Relaxed surfaces of KAuS (Ccc2)

Miller indices refer to the conventional cell with roughly a = 16.3 Å, b = 11.2 Å, c = 7.7 Å. A slab's termination, or an adsorbate's site, needn't be the most stable one. Unless it was free, the lattice is the bulk crystal's, which may come from another functional.

A (100) slab (16 Au, 16 K and 16 S atoms), relaxed in r2SCAN:
48
Lattice="7.6156 0 0 0 11.5123 0 0 0 31.2237" pbc="T T F"
K 1.012 1.444 8.663
K 4.504 10.067 8.67
K 4.808 5.205 8.933
S 7.381 10.425 9.726
S 3.854 1.276 9.848
S 7.543 4.073 9.848
S 3.331 7.53 9.953
Au 1.551 8.999 10.013
Au 5.787 2.536 10.129
Au 7.178 0.237 11.639
Au 7.597 5.543 11.643
K 5.801 8.631 11.686
Au 3.666 11.38 11.702
K 1.962 2.719 11.847
Au 3.372 6.105 11.793
Au 1.791 8.493 13.321
Au 5.373 3.084 13.359
S 0.037 6.974 13.482
S 7.078 1.51 13.585
S 3.651 4.635 13.581
S 3.529 10.022 13.575
K 0.693 4.168 14.704
K 4.756 7.36 14.758
K 1.451 11.497 15.48
K 5.259 11.497 15.743
K 4.5 4.168 16.52
K 0.949 7.36 16.466
S 3.27 1.51 17.639
S 7.459 4.635 17.642
S 7.337 10.022 17.649
S 3.845 6.974 17.742
Au 1.565 3.084 17.865
Au 5.599 8.493 17.903
K 5.77 2.719 19.377
Au 7.18 6.105 19.431
K 1.993 8.631 19.538
Au 7.474 11.38 19.521
Au 3.37 0.237 19.584
Au 3.789 5.543 19.581
Au 1.979 2.536 21.095
Au 5.359 8.999 21.211
S 7.139 7.53 21.271
S 0.046 1.276 21.376
S 3.735 4.073 21.376
S 3.574 10.425 21.498
K 1 5.205 22.29
K 4.82 1.444 22.561
K 0.696 10.067 22.554

A (100) slab (16 Au, 16 K and 16 S atoms), relaxed in r2SCAN with the first 18 atoms held:
48
Lattice="7.6156 0 0 0 11.5123 0 0 0 30.3084" pbc="T T F"
Au 5.482 2.984 13.345
Au 1.674 8.529 13.345
S 7.252 1.49 13.563
S 3.745 4.509 13.557
S 7.552 7.003 13.557
S 3.444 10.022 13.563
K 0.785 4.178 14.697
K 4.593 7.334 14.697
K 1.502 0 15.612
K 5.309 0 15.612
K 4.593 4.178 16.527
K 0.785 7.334 16.527
S 3.444 1.49 17.661
S 7.552 4.509 17.667
S 3.745 7.003 17.667
S 7.252 10.022 17.661
Au 1.674 2.984 17.879
Au 5.482 8.529 17.879
K 0.971 1.454 8.579
K 4.779 10.058 8.579
K 4.495 4.804 8.746
K 0.687 6.708 8.746
S 3.838 1.182 9.772
S 0.03 10.331 9.772
S 7.429 4.062 9.932
S 3.622 7.45 9.932
Au 5.761 2.418 10.186
Au 1.953 9.094 10.186
Au 7.372 0.212 11.634
Au 3.564 11.3 11.634
Au 7.432 5.541 11.749
Au 3.625 5.971 11.749
K 2.018 2.717 11.818
K 5.826 8.795 11.818
Au 3.52 5.521 19.451
Au 7.328 5.991 19.451
Au 3.518 0.182 19.577
K 5.78 2.894 19.631
K 1.973 8.618 19.631
Au 7.326 11.33 19.577
Au 1.621 2.616 21.123
Au 5.429 8.896 21.123
S 3.344 4.132 21.258
S 7.152 7.38 21.258
S 7.501 1.123 21.482
S 3.693 10.389 21.482
K 4.551 1.6 22.649
K 0.743 9.913 22.649

A (110) slab (32 Au, 32 K and 32 S atoms), relaxed in r2SCAN with the first 58 atoms held:
96
Lattice="9.7196 0 0 0 15.2312 0 0 0 34.1127" pbc="T T F"
K 4.353 1.917 12.418
K 9.213 2.306 12.418
S 2.026 4.172 12.431
S 6.679 4.172 12.406
K 9.213 6.114 12.418
K 4.353 9.533 12.418
K 9.213 9.922 12.418
S 2.026 11.787 12.431
S 6.679 11.787 12.406
K 9.213 13.73 12.418
Au 5.619 5.941 13.48
Au 5.619 13.557 13.48
Au 2.707 4.037 14.636
Au 2.707 11.653 14.636
S 4.886 0.063 14.834
Au 2.57 0.23 14.823
S 0.261 0.364 14.832
S 4.886 7.679 14.834
Au 2.57 7.845 14.823
S 0.261 7.979 14.832
K 6.001 3.022 15.243
K 6.001 10.638 15.243
Au 9.273 2.133 16.165
Au 9.273 9.749 16.165
K 7.476 6.83 16.327
K 7.476 14.446 16.327
S 3.409 3.871 16.844
S 3.409 11.487 16.844
K 0.944 5.725 17.056
K 0.944 13.34 17.056
S 8.198 3.871 17.268
S 8.198 11.487 17.268
K 4.132 6.83 17.786
K 4.132 14.446 17.786
Au 2.335 2.133 17.948
Au 2.335 9.749 17.948
K 5.607 3.022 18.87
K 5.607 10.638 18.87
S 6.721 0.063 19.278
Au 9.038 0.23 19.29
S 1.627 0.364 19.28
S 6.721 7.679 19.278
Au 9.038 7.845 19.29
S 1.627 7.979 19.28
Au 8.901 4.037 19.476
Au 8.901 11.653 19.476
Au 5.989 5.941 20.633
Au 5.989 13.557 20.633
K 7.255 1.917 21.694
K 2.395 2.306 21.694
S 4.928 4.172 21.707
S 9.581 4.172 21.682
K 2.395 6.114 21.694
K 7.255 9.533 21.694
K 2.395 9.922 21.694
S 4.928 11.787 21.707
S 9.581 11.787 21.682
K 2.395 13.73 21.694
K 7.008 14.745 7.327
S 7.941 4.249 7.949
S 7.788 11.88 7.891
K 5.097 10.146 8.639
K 4.765 4.355 8.706
Au 8.442 2.17 8.819
K 0.764 5.876 8.764
Au 8.404 9.848 8.843
K 0.833 12.983 9.151
S 4.059 7.342 9.766
S 8.774 0.201 9.979
Au 6.384 7.423 10.005
S 8.667 7.912 10.038
S 4.163 15.062 9.973
Au 7.379 4.499 10.222
Au 7.145 12.164 10.162
Au 6.454 15.112 10.291
Au 3.15 5.818 11.273
Au 3.245 13.43 11.328
Au 8.363 5.814 22.784
Au 8.457 13.434 22.84
Au 5.153 7.497 23.822
Au 4.228 12.115 23.89
Au 4.463 4.549 23.951
S 2.941 0.296 24.074
S 7.445 7.446 24.139
S 2.833 7.817 24.134
Au 5.224 15.039 24.108
S 7.548 14.958 24.347
K 1.055 5.368 24.962
Au 3.204 2.232 25.27
Au 3.165 9.785 25.293
K 1.124 13.492 25.349
K 6.842 11.971 25.406
K 6.511 2.531 25.474
S 3.82 4.265 26.221
S 3.667 11.865 26.164
K 4.599 7.129 26.786

A (010) slab (16 Au, 16 K and 16 S atoms), relaxed in r2SCAN with the first 18 atoms held:
48
Lattice="7.6156 0 0 0 15.6637 0 0 0 27.0723" pbc="T T F"
K 0.785 0.915 11.958
S 7.252 5.783 12.046
S 3.444 9.881 12.046
K 4.593 14.748 11.958
S 3.745 2.055 12.289
S 7.552 13.609 12.289
Au 7.386 3.929 13.42
Au 3.578 11.735 13.42
K 1.502 7.832 13.536
K 5.309 7.832 13.536
Au 3.578 3.929 13.652
Au 7.386 11.735 13.652
S 7.552 2.055 14.783
S 3.745 13.609 14.783
S 3.444 5.783 15.026
S 7.252 9.881 15.026
K 4.593 0.915 15.114
K 0.785 14.748 15.114
K 4.545 0.457 7.99
Au 5.363 4.081 8.516
Au 1.8 11.726 8.539
S 0.231 9.959 8.743
S 6.906 2.36 8.914
S 3.877 5.886 8.873
K 4.278 8.987 8.901
K 0.54 6.872 9.039
S 3.329 13.421 9.104
K 1.951 3.988 10.552
Au 1.603 9.841 10.648
K 5.85 11.667 10.565
Au 5.455 2.21 10.745
Au 5.379 5.902 10.687
Au 1.722 13.516 10.817
Au 1.648 2.21 16.327
Au 5.529 13.516 16.256
Au 1.571 5.902 16.386
Au 5.41 9.841 16.425
K 5.759 3.988 16.52
K 2.042 11.667 16.507
K 4.347 6.872 18.034
S 7.137 13.421 17.968
S 3.098 2.36 18.159
S 0.069 5.886 18.2
K 0.47 8.987 18.172
S 4.038 9.959 18.329
Au 5.608 11.726 18.534
Au 1.555 4.081 18.556
K 0.738 0.457 19.082
